Relaxed structures from a DFT study of atomic Al adsorbed on Al-terminated θ-CuAl2(001) precovered with 10.9 O per nm²

They can include metastable forms and reference structures, such as a clean host or a free molecule. Learned potentials proposed many of the starting structures, and made any amorphous part.

A slab (Al64Cu24O16), relaxed in rev-vdW-DF2 with the first 48 atoms held:
104
Lattice="12.0884 0 0 0 12.0884 0 0 0 22.5" pbc="T T F"
Al 3.979 0.957 6
Al 10.023 0.957 6
Al 0.957 2.065 6
Al 7.001 2.065 6
Al 5.088 3.979 6
Al 11.132 3.979 6
Al 2.065 5.088 6
Al 8.11 5.088 6
Al 3.979 7.001 6
Al 10.023 7.001 6
Al 0.957 8.11 6
Al 7.001 8.11 6
Al 5.088 10.023 6
Al 11.132 10.023 6
Al 2.065 11.132 6
Al 8.11 11.132 6
Cu 0 0 7.218
Cu 6.044 0 7.218
Cu 3.022 3.022 7.218
Cu 9.066 3.022 7.218
Cu 0 6.044 7.218
Cu 6.044 6.044 7.218
Cu 3.022 9.066 7.218
Cu 9.066 9.066 7.218
Al 2.065 0.957 8.435
Al 8.11 0.957 8.435
Al 5.088 2.065 8.435
Al 11.132 2.065 8.435
Al 0.957 3.979 8.435
Al 7.001 3.979 8.435
Al 3.979 5.088 8.435
Al 10.023 5.088 8.435
Al 2.065 7.001 8.435
Al 8.11 7.001 8.435
Al 5.088 8.11 8.435
Al 11.132 8.11 8.435
Al 0.957 10.023 8.435
Al 7.001 10.023 8.435
Al 3.979 11.132 8.435
Al 10.023 11.132 8.435
Cu 0 0 9.653
Cu 6.044 0 9.653
Cu 3.022 3.022 9.653
Cu 9.066 3.022 9.653
Cu 0 6.044 9.653
Cu 6.044 6.044 9.653
Cu 3.022 9.066 9.653
Cu 9.066 9.066 9.653
Al 11.251 9.956 10.731
Al 7.012 2.08 10.757
Al 2.007 5.05 10.788
Al 1.062 7.997 10.833
Al 2.058 11.066 10.799
Al 7.983 11.176 10.847
Al 3.96 0.991 10.877
Al 11.122 3.96 10.935
Al 5.084 4.056 10.94
Al 3.996 6.992 10.88
Al 10.056 7.055 10.927
Al 7.129 8.043 10.914
Al 5.087 10.016 10.923
Al 10.094 0.971 10.989
Al 1.057 1.923 10.991
Al 8.036 5.012 10.98
Cu 5.925 0.093 12.039
Cu 3.064 3.106 12.046
Cu 9.142 9.34 12.005
Cu 9.11 2.99 12.121
Cu 6.009 6.164 12.093
Cu 12.068 11.933 12.091
Cu 12.015 6.006 12.156
Cu 3.14 8.992 12.169
Al 7.559 1.519 13.358
Al 1.512 4.469 13.441
Al 1.571 7.434 13.428
Al 1.419 10.377 13.396
Al 7.895 7.413 13.66
Al 10.917 8.595 13.676
Al 2.096 1.519 13.778
Al 6.996 10.793 13.792
Al 4.661 2.972 13.935
Al 6.699 4.607 13.853
O 9.97 10.069 13.882
Al 10.033 11.86 13.862
Al 4.247 11.98 13.938
Al 9.836 5.481 14.011
O 6.499 2.792 14.09
Al 4.233 6.145 14.135
Al 5.078 8.947 14.078
O 6.99 8.958 14.074
O 2.409 11.752 14.102
O 8.205 0.005 14.222
O 2.418 5.95 14.161
O 9.75 7.329 14.19
O 0.553 8.841 14.171
O 0.935 2.881 14.341
O 8.022 5.66 14.401
Al 11.214 2.675 14.464
O 3.83 1.562 14.619
O 5.276 10.688 14.642
O 4.986 4.619 14.658
O 10.787 1.049 14.779
O 10.571 4.206 14.899
O 4.604 7.585 14.995

A slab (Al64Cu24O16), relaxed in rev-vdW-DF2 with the first 48 atoms held:
104
Lattice="12.0884 0 0 0 12.0884 0 0 0 22.5" pbc="T T F"
Al 3.979 0.957 6
Al 10.023 0.957 6
Al 0.957 2.065 6
Al 7.001 2.065 6
Al 5.088 3.979 6
Al 11.132 3.979 6
Al 2.065 5.088 6
Al 8.11 5.088 6
Al 3.979 7.001 6
Al 10.023 7.001 6
Al 0.957 8.11 6
Al 7.001 8.11 6
Al 5.088 10.023 6
Al 11.132 10.023 6
Al 2.065 11.132 6
Al 8.11 11.132 6
Cu 0 0 7.218
Cu 6.044 0 7.218
Cu 3.022 3.022 7.218
Cu 9.066 3.022 7.218
Cu 0 6.044 7.218
Cu 6.044 6.044 7.218
Cu 3.022 9.066 7.218
Cu 9.066 9.066 7.218
Al 2.065 0.957 8.435
Al 8.11 0.957 8.435
Al 5.088 2.065 8.435
Al 11.132 2.065 8.435
Al 0.957 3.979 8.435
Al 7.001 3.979 8.435
Al 3.979 5.088 8.435
Al 10.023 5.088 8.435
Al 2.065 7.001 8.435
Al 8.11 7.001 8.435
Al 5.088 8.11 8.435
Al 11.132 8.11 8.435
Al 0.957 10.023 8.435
Al 7.001 10.023 8.435
Al 3.979 11.132 8.435
Al 10.023 11.132 8.435
Cu 0 0 9.653
Cu 6.044 0 9.653
Cu 3.022 3.022 9.653
Cu 9.066 3.022 9.653
Cu 0 6.044 9.653
Cu 6.044 6.044 9.653
Cu 3.022 9.066 9.653
Cu 9.066 9.066 9.653
Al 11.225 9.942 10.725
Al 9.929 0.856 10.757
Al 7.041 2.078 10.799
Al 11.185 3.915 10.785
Al 9.979 7.008 10.826
Al 7.059 8.059 10.841
Al 2.034 11.11 10.782
Al 3.933 1.014 10.918
Al 1.09 1.903 10.933
Al 5.061 3.977 10.897
Al 1.941 5.044 10.877
Al 8.094 4.984 10.918
Al 3.939 6.992 10.903
Al 1.087 8.016 10.943
Al 5.1 10.025 10.896
Al 7.933 11.065 10.904
Cu 5.91 0.108 12.049
Cu 9.045 9.093 11.975
Cu 9.241 2.965 12.14
Cu 3.013 3.167 12.093
Cu 5.881 6.065 12.062
Cu 11.944 6.212 12.089
Cu 3.098 9.139 12.075
Cu 11.909 11.985 12.132
Al 11.359 2.128 13.095
Al 9.853 11.302 13.281
Al 7.644 1.427 13.362
Al 1.318 10.354 13.351
Al 1.177 4.402 13.609
Al 7.913 7.555 13.581
Al 11.007 8.148 13.594
Al 2.12 1.515 13.745
O 6.874 6.13 13.813
Al 2.114 7.623 13.766
O 9.972 9.602 13.78
Al 6.842 10.755 13.787
Al 4.774 2.891 13.868
O 11.637 5.111 13.908
Al 4.891 8.934 13.885
Al 4.16 11.933 13.868
Al 4.123 5.839 13.959
Al 9.873 5.183 14.061
O 2.272 5.789 14.147
O 6.779 8.917 14.07
O 2.309 11.759 14.052
O 8.289 11.894 14.14
O 0.737 2.642 14.197
O 6.581 2.679 14.154
O 9.603 6.998 14.159
O 0.644 8.711 14.206
Al 6.96 4.463 14.495
O 3.843 1.523 14.569
O 3.947 7.566 14.56
O 5.109 10.622 14.622
O 5.04 4.506 14.736
O 8.626 4.435 15.001

A slab (Al64Cu24O16), relaxed in rev-vdW-DF2 with the first 48 atoms held:
104
Lattice="12.0884 0 0 0 12.0884 0 0 0 22.5" pbc="T T F"
Al 3.979 0.957 6
Al 10.023 0.957 6
Al 0.957 2.065 6
Al 7.001 2.065 6
Al 5.088 3.979 6
Al 11.132 3.979 6
Al 2.065 5.088 6
Al 8.11 5.088 6
Al 3.979 7.001 6
Al 10.023 7.001 6
Al 0.957 8.11 6
Al 7.001 8.11 6
Al 5.088 10.023 6
Al 11.132 10.023 6
Al 2.065 11.132 6
Al 8.11 11.132 6
Cu 0 0 7.218
Cu 6.044 0 7.218
Cu 3.022 3.022 7.218
Cu 9.066 3.022 7.218
Cu 0 6.044 7.218
Cu 6.044 6.044 7.218
Cu 3.022 9.066 7.218
Cu 9.066 9.066 7.218
Al 2.065 0.957 8.435
Al 8.11 0.957 8.435
Al 5.088 2.065 8.435
Al 11.132 2.065 8.435
Al 0.957 3.979 8.435
Al 7.001 3.979 8.435
Al 3.979 5.088 8.435
Al 10.023 5.088 8.435
Al 2.065 7.001 8.435
Al 8.11 7.001 8.435
Al 5.088 8.11 8.435
Al 11.132 8.11 8.435
Al 0.957 10.023 8.435
Al 7.001 10.023 8.435
Al 3.979 11.132 8.435
Al 10.023 11.132 8.435
Cu 0 0 9.653
Cu 6.044 0 9.653
Cu 3.022 3.022 9.653
Cu 9.066 3.022 9.653
Cu 0 6.044 9.653
Cu 6.044 6.044 9.653
Cu 3.022 9.066 9.653
Cu 9.066 9.066 9.653
Al 3.911 6.949 10.696
Al 9.951 0.85 10.847
Al 3.863 0.91 10.804
Al 0.952 2.029 10.761
Al 7.067 2.069 10.845
Al 1.997 5.01 10.841
Al 5.167 10.035 10.829
Al 5.026 4.014 10.909
Al 11.138 3.986 10.883
Al 8.047 5 10.93
Al 10.036 6.984 10.89
Al 1.022 7.996 10.885
Al 7.142 8.072 10.938
Al 11.172 10.011 10.859
Al 1.929 11.017 10.92
Al 7.93 11.034 10.964
Cu 9.165 2.946 11.956
Cu 5.916 6.139 12.045
Cu 3.162 9.123 12.006
Cu 12.007 0.038 12.052
Cu 2.98 2.957 12.091
Cu 9.224 9.123 12.084
Cu 5.887 0.385 12.199
Cu 12.05 6.008 12.19
Al 3.947 11.279 13.31
Al 1.565 1.363 13.382
Al 1.348 4.323 13.41
Al 5.589 2.561 13.511
Al 1.844 7.386 13.567
Al 6.979 10.401 13.618
Al 8.157 1.303 13.669
Al 10.805 2.743 13.849
Al 8.38 7.674 13.829
Al 0.878 10.64 13.778
Al 10.142 11.685 13.796
Al 8.344 4.115 13.878
Al 4.134 5.216 13.885
O 8.409 5.891 13.926
O 5.287 6.551 13.948
O 3.334 8.346 13.857
Al 10.976 8.854 13.919
Al 10.364 5.855 14.015
Al 5.127 8.35 14.026
O 0.719 8.772 14.033
O 0.509 2.809 14.142
O 8.274 11.583 14.145
O 2.326 11.787 14.148
O 2.406 5.687 14.196
O 5.177 10.24 14.171
O 6.975 8.652 14.329
O 9.927 1.291 14.421
O 7.255 2.745 14.39
O 4.657 3.685 14.451
O 11.23 10.543 14.62
O 10.06 4.177 14.678
O 10.094 7.53 14.731

A slab (Al65Cu24O16), relaxed in rev-vdW-DF2 with the first 48 atoms held:
105
Lattice="12.0884 0 0 0 12.0884 0 0 0 22.5" pbc="T T F"
Al 3.979 0.957 6
Al 10.023 0.957 6
Al 0.957 2.065 6
Al 7.001 2.065 6
Al 5.088 3.979 6
Al 11.132 3.979 6
Al 2.065 5.088 6
Al 8.11 5.088 6
Al 3.979 7.001 6
Al 10.023 7.001 6
Al 0.957 8.11 6
Al 7.001 8.11 6
Al 5.088 10.023 6
Al 11.132 10.023 6
Al 2.065 11.132 6
Al 8.11 11.132 6
Cu 0 0 7.218
Cu 6.044 0 7.218
Cu 3.022 3.022 7.218
Cu 9.066 3.022 7.218
Cu 0 6.044 7.218
Cu 6.044 6.044 7.218
Cu 3.022 9.066 7.218
Cu 9.066 9.066 7.218
Al 2.065 0.957 8.435
Al 8.11 0.957 8.435
Al 5.088 2.065 8.435
Al 11.132 2.065 8.435
Al 0.957 3.979 8.435
Al 7.001 3.979 8.435
Al 3.979 5.088 8.435
Al 10.023 5.088 8.435
Al 2.065 7.001 8.435
Al 8.11 7.001 8.435
Al 5.088 8.11 8.435
Al 11.132 8.11 8.435
Al 0.957 10.023 8.435
Al 7.001 10.023 8.435
Al 3.979 11.132 8.435
Al 10.023 11.132 8.435
Cu 0 0 9.653
Cu 6.044 0 9.653
Cu 3.022 3.022 9.653
Cu 9.066 3.022 9.653
Cu 0 6.044 9.653
Cu 6.044 6.044 9.653
Cu 3.022 9.066 9.653
Cu 9.066 9.066 9.653
Al 2.027 5.098 10.75
Al 11.163 10.052 10.669
Al 2.079 11.162 10.712
Al 7.047 2.023 10.82
Al 0.881 2.096 10.779
Al 10.009 6.896 10.8
Al 0.972 8.094 10.761
Al 4.014 1.014 10.892
Al 5.079 3.986 10.89
Al 8.015 5.013 10.896
Al 3.983 7.026 10.876
Al 5.139 9.986 10.874
Al 10.012 0.98 11.027
Al 7.176 8.055 10.975
Al 8.061 10.982 11.003
Al 10.994 4.075 11.124
Cu 6.049 0.033 11.979
Cu 2.932 3.121 12.049
Cu 6.023 6.112 11.981
Cu 2.997 9.136 12.033
Cu 0.017 0.015 12.142
Cu 0.005 6.165 12.107
Cu 9.421 8.919 12.093
Cu 9.051 3.035 12.223
Al 11.313 10.075 13.325
Al 1.483 1.664 13.429
Al 1.489 4.737 13.428
Al 1.464 7.673 13.42
Al 1.763 10.8 13.387
Al 6.915 1.591 13.713
Al 4.388 0.223 13.775
Al 4.381 3.218 13.833
Al 6.856 4.8 13.803
Al 4.332 6.24 13.779
Al 6.886 7.629 13.795
O 7.564 3.205 13.933
Al 4.379 9.283 13.86
Al 6.88 10.878 13.872
O 2.591 0.223 14.129
O 2.538 6.213 14.124
O 0.756 9.344 14.054
O 0.672 3.217 14.181
Al 9.714 0.291 14.289
Al 10.909 3.266 14.27
O 7.902 0.218 14.483
O 5.182 1.736 14.461
O 5.102 4.707 14.526
O 5.133 7.771 14.468
O 7.485 9.271 14.5
O 7.751 6.175 14.618
Al 9.286 9.106 14.56
O 5.122 10.776 14.551
O 10.179 10.687 14.694
O 10.451 1.704 14.866
O 10.355 4.733 15.012
Al 9.498 6.179 15.006
O 9.86 7.772 15.481

A slab (Al65Cu24O16), relaxed in rev-vdW-DF2 with the first 48 atoms held:
105
Lattice="12.0884 0 0 0 12.0884 0 0 0 22.5" pbc="T T F"
Al 3.979 0.957 6
Al 10.023 0.957 6
Al 0.957 2.065 6
Al 7.001 2.065 6
Al 5.088 3.979 6
Al 11.132 3.979 6
Al 2.065 5.088 6
Al 8.11 5.088 6
Al 3.979 7.001 6
Al 10.023 7.001 6
Al 0.957 8.11 6
Al 7.001 8.11 6
Al 5.088 10.023 6
Al 11.132 10.023 6
Al 2.065 11.132 6
Al 8.11 11.132 6
Cu 0 0 7.218
Cu 6.044 0 7.218
Cu 3.022 3.022 7.218
Cu 9.066 3.022 7.218
Cu 0 6.044 7.218
Cu 6.044 6.044 7.218
Cu 3.022 9.066 7.218
Cu 9.066 9.066 7.218
Al 2.065 0.957 8.435
Al 8.11 0.957 8.435
Al 5.088 2.065 8.435
Al 11.132 2.065 8.435
Al 0.957 3.979 8.435
Al 7.001 3.979 8.435
Al 3.979 5.088 8.435
Al 10.023 5.088 8.435
Al 2.065 7.001 8.435
Al 8.11 7.001 8.435
Al 5.088 8.11 8.435
Al 11.132 8.11 8.435
Al 0.957 10.023 8.435
Al 7.001 10.023 8.435
Al 3.979 11.132 8.435
Al 10.023 11.132 8.435
Cu 0 0 9.653
Cu 6.044 0 9.653
Cu 3.022 3.022 9.653
Cu 9.066 3.022 9.653
Cu 0 6.044 9.653
Cu 6.044 6.044 9.653
Cu 3.022 9.066 9.653
Cu 9.066 9.066 9.653
Al 11.147 9.99 10.648
Al 2.017 5.09 10.74
Al 2.063 11.158 10.716
Al 7.055 2.055 10.758
Al 9.96 6.832 10.792
Al 0.974 8.069 10.762
Al 9.98 0.88 10.896
Al 3.982 1.054 10.907
Al 5.095 3.997 10.865
Al 3.972 7.019 10.867
Al 5.117 10.024 10.897
Al 1.055 1.948 11.017
Al 11.125 3.98 11.002
Al 7.157 8.045 10.961
Al 7.967 10.963 11.042
Al 7.979 4.892 11.066
Cu 6.003 6.123 11.991
Cu 2.992 9.115 12.03
Cu 5.946 0.157 12.072
Cu 3.042 3.229 12.063
Cu 12.067 6.103 12.096
Cu 9.367 8.862 12.107
Cu 11.95 11.966 12.121
Cu 9.195 2.908 12.156
Al 11.251 9.966 13.332
Al 1.657 10.697 13.34
Al 7.462 1.698 13.4
Al 1.53 4.756 13.441
Al 1.397 7.647 13.402
Al 4.261 6.359 13.781
Al 6.887 7.651 13.807
Al 4.412 9.376 13.832
Al 2.064 1.885 13.874
Al 6.731 4.806 13.863
Al 6.903 10.991 13.934
Al 4.273 0.273 13.968
Al 4.631 3.268 13.956
O 2.441 0.025 14.116
O 6.467 3.016 14.143
O 2.475 6.291 14.131
O 0.696 9.248 14.059
Al 9.932 0.225 14.276
O 0.838 3.248 14.345
Al 11.039 3.184 14.34
O 8.091 0.244 14.398
O 5.134 7.857 14.444
O 7.471 9.322 14.516
O 4.972 4.927 14.598
O 7.718 6.122 14.645
Al 9.256 9.076 14.614
O 5.125 10.849 14.623
O 3.828 1.894 14.733
O 10.216 10.594 14.763
O 10.673 1.607 14.95
O 10.341 4.644 14.992
Al 9.484 6.099 14.972
O 9.824 7.692 15.465

A slab (Al64Cu24O16), relaxed in rev-vdW-DF2 with the first 48 atoms held:
104
Lattice="12.0884 0 0 0 12.0884 0 0 0 22.5" pbc="T T F"
Al 3.979 0.957 6
Al 10.023 0.957 6
Al 0.957 2.065 6
Al 7.001 2.065 6
Al 5.088 3.979 6
Al 11.132 3.979 6
Al 2.065 5.088 6
Al 8.11 5.088 6
Al 3.979 7.001 6
Al 10.023 7.001 6
Al 0.957 8.11 6
Al 7.001 8.11 6
Al 5.088 10.023 6
Al 11.132 10.023 6
Al 2.065 11.132 6
Al 8.11 11.132 6
Cu 0 0 7.218
Cu 6.044 0 7.218
Cu 3.022 3.022 7.218
Cu 9.066 3.022 7.218
Cu 0 6.044 7.218
Cu 6.044 6.044 7.218
Cu 3.022 9.066 7.218
Cu 9.066 9.066 7.218
Al 2.065 0.957 8.435
Al 8.11 0.957 8.435
Al 5.088 2.065 8.435
Al 11.132 2.065 8.435
Al 0.957 3.979 8.435
Al 7.001 3.979 8.435
Al 3.979 5.088 8.435
Al 10.023 5.088 8.435
Al 2.065 7.001 8.435
Al 8.11 7.001 8.435
Al 5.088 8.11 8.435
Al 11.132 8.11 8.435
Al 0.957 10.023 8.435
Al 7.001 10.023 8.435
Al 3.979 11.132 8.435
Al 10.023 11.132 8.435
Cu 0 0 9.653
Cu 6.044 0 9.653
Cu 3.022 3.022 9.653
Cu 9.066 3.022 9.653
Cu 0 6.044 9.653
Cu 6.044 6.044 9.653
Cu 3.022 9.066 9.653
Cu 9.066 9.066 9.653
Al 7.058 2.08 10.749
Al 2.043 5.069 10.752
Al 0.944 8.107 10.806
Al 7.004 8.082 10.773
Al 2.026 11.119 10.784
Al 8.066 11.176 10.828
Al 4.001 1.008 10.901
Al 5.131 4.013 10.856
Al 11.171 3.98 10.934
Al 8.092 5.025 10.941
Al 4.002 7.011 10.886
Al 5.081 10.082 10.893
Al 10.109 1.038 11.007
Al 1.115 1.922 11.046
Al 10.097 7.049 11.006
Al 11.042 10.067 10.956
Cu 6.029 0.154 12.041
Cu 6.09 6.099 11.967
Cu 9.142 3.066 12.111
Cu 3.151 3.173 12.06
Cu 0.083 6.041 12.144
Cu 3.025 9.096 12.062
Cu 8.956 9.103 12.097
Cu 12.026 12.008 12.158
Al 7.676 1.565 13.358
Al 1.624 7.55 13.418
Al 1.516 10.604 13.425
Al 1.715 4.662 13.462
Al 7.095 7.524 13.725
Al 2.232 1.73 13.847
Al 7.026 4.671 13.752
Al 4.48 6.231 13.825
Al 4.616 9.231 13.774
O 7.724 9.191 13.819
Al 7.127 10.874 13.763
Al 4.405 0.096 13.936
Al 4.852 3.14 13.935
O 6.675 2.879 14.114
O 2.683 6.177 14.148
O 2.56 11.947 14.121
O 8.34 0.08 14.251
O 0.85 9.042 14.282
Al 10.2 12.081 14.303
Al 11.313 3.031 14.441
O 1.058 3.128 14.389
Al 9.896 6.012 14.402
O 8.067 6.075 14.422
O 5.358 7.742 14.45
O 5.351 10.704 14.543
O 5.24 4.799 14.572
Al 11.177 9.041 14.603
O 3.996 1.751 14.659
O 10.55 4.503 14.849
O 10.802 1.483 14.908
O 10.509 7.521 14.901
O 10.567 10.557 15.006
